Relaxed point defects in Au17In15Zr16 (I-43m)

Each is one defect in a periodic cell, named by the atoms that it adds and removes. Nearby atoms may have rearranged, and its site needn't be the most stable one. Unless it was free, the lattice is the bulk crystal's, which may come from another functional.

One In vacancy (Au17In14Zr16), relaxed in r2SCAN:
47
Lattice="6.4637 6.4637 -6.4637 6.4637 6.4637 6.4637 6.4637 -6.4637 6.4637" pbc="T T T"
Au 4.837 4.773 -4.773
Zr 6.464 6.464 -3.321
Zr 3.254 3.156 -3.156
In 6.488 3.193 -3.193
Au 8.081 4.875 -1.644
Au 11.31 8.108 -1.589
Au 4.859 1.539 -1.539
In 9.677 3.231 -0.06
Au 0 0 0
Zr 3.023 0 0
Zr 9.905 0 0
Zr 6.464 3.263 0
In 6.464 6.464 0
Zr 9.696 6.464 0
In 3.25 3.231 0.06
Au 4.859 -1.539 1.539
Au 8.068 1.539 1.539
Au 11.31 4.82 1.589
Au 8.081 8.053 1.644
Au 14.554 1.691 1.691
Zr 3.254 -3.156 3.156
In 6.488 -3.193 3.193
In 9.677 -0.06 3.231
In 3.25 0.06 3.231
In 6.439 3.193 3.193
Zr 9.674 3.156 3.156
In 9.714 6.403 3.233
Zr 12.927 6.464 3.2
In 16.141 6.524 3.233
Zr 6.464 0 3.263
In 12.903 3.271 3.271
Zr 16.138 3.308 3.308
Zr 6.464 6.464 3.321
Au 4.837 -4.773 4.773
Au 11.31 1.589 4.82
Au 8.09 4.773 4.773
Au 8.081 -1.644 4.875
Au 14.532 4.924 4.924
In 9.714 3.233 6.403
Zr 6.464 -3.321 6.464
In 6.464 0 6.464
Zr 9.696 0 6.464
Zr 12.927 3.2 6.464
In 16.141 3.233 6.524
Zr 6.464 3.321 6.464
Au 11.31 -1.589 8.108
Au 8.081 1.644 8.053
